Relaxed surfaces of Sb16Si16RuTe47 (P1)

Miller indices refer to the conventional cell with roughly a = 14.4 Å, b = 14.4 Å, c = 16.7 Å, alpha = 64.4°, beta = 64.4°, gamma = 60.0°. A slab's termination, or an adsorbate's site, needn't be the most stable one. Unless it was free, the lattice is the bulk crystal's, which may come from another functional.

A (001) slab (1 Ru, 16 Sb, 16 Si and 47 Te atoms), relaxed in r2SCAN+rVV10 with the first 32 atoms held:
80
Lattice="14.3084 0 0 -7.0991 12.4616 0 0 0 26.4975" pbc="T T F"
Si -0.128 12.43 10.639
Si 10.591 6.174 10.826
Si 3.455 6.269 10.829
Si 7.095 12.444 10.762
Te 1.132 2.045 11.543
Te 8.327 10.373 11.538
Te -2.485 12.427 11.523
Te 8.177 1.991 11.559
Te 11.772 4.093 11.626
Te 4.595 4.188 11.649
Te 8.144 6.116 11.569
Te 1.013 6.32 11.567
Te -2.569 8.262 11.616
Te 1.061 10.396 11.566
Te 4.728 12.433 11.63
Te 4.643 8.329 11.665
Te -4.899 12.423 14.711
Te 5.822 2.076 14.769
Te 12.935 2.063 14.791
Te 9.296 4.158 14.766
Te 2.213 4.281 14.805
Te -1.376 6.217 14.755
Te 9.235 8.323 14.832
Te -1.309 10.348 14.775
Te 2.302 12.355 14.884
Te 2.373 8.208 15.009
Te 5.851 10.245 14.973
Te 5.684 6.298 15.08
Si -3.741 10.319 15.52
Si -0.154 4.154 15.563
Si 6.912 4.207 15.611
Si 3.485 10.319 15.821
Te -1.284 10.374 7.539
Te 5.831 2.052 7.555
Te 2.32 12.435 7.635
Te 2.249 0.006 7.651
Te 13.001 2.072 7.667
Te 9.398 4.119 7.697
Te 2.243 4.197 7.682
Te -1.347 6.201 7.674
Te 5.818 6.223 7.68
Te 9.395 8.233 7.673
Te 2.264 8.31 7.696
Te 5.884 10.379 7.667
Si -0.096 12.437 8.34
Si 3.447 6.245 8.522
Si 10.592 6.182 8.518
Si 7.068 12.451 8.46
Sb 10.587 2.042 9.637
Sb 3.456 2.067 9.582
Sb 6.985 4.105 9.618
Sb -0.13 4.152 9.64
Sb -0.137 8.321 9.604
Sb 7.038 8.279 9.65
Sb -3.662 10.351 9.559
Sb 3.481 10.383 9.66
Sb 3.336 2.143 16.634
Sb 10.514 6.294 16.681
Sb 10.553 2.047 16.763
Sb -0.095 8.294 16.804
Sb -0.128 12.411 16.781
Sb 6.992 12.411 16.788
Sb 6.645 8.319 17.24
Sb 3.591 6.57 17.335
Si -3.742 10.383 17.843
Si 6.964 4.115 17.935
Si -0.192 4.169 17.883
Si 3.652 10.016 18.097
Te -2.565 12.452 18.649
Te 8.166 2.031 18.71
Te 1.025 2.114 18.67
Te 11.73 4.161 18.673
Te -2.592 8.304 18.671
Te 1.139 10.296 18.712
Te 4.643 12.347 18.701
Te 4.607 4.048 18.813
Te 8.155 6.142 18.837
Te 8.227 10.47 18.813
Te 0.888 6.243 18.857
Ru 4.731 8.21 18.879
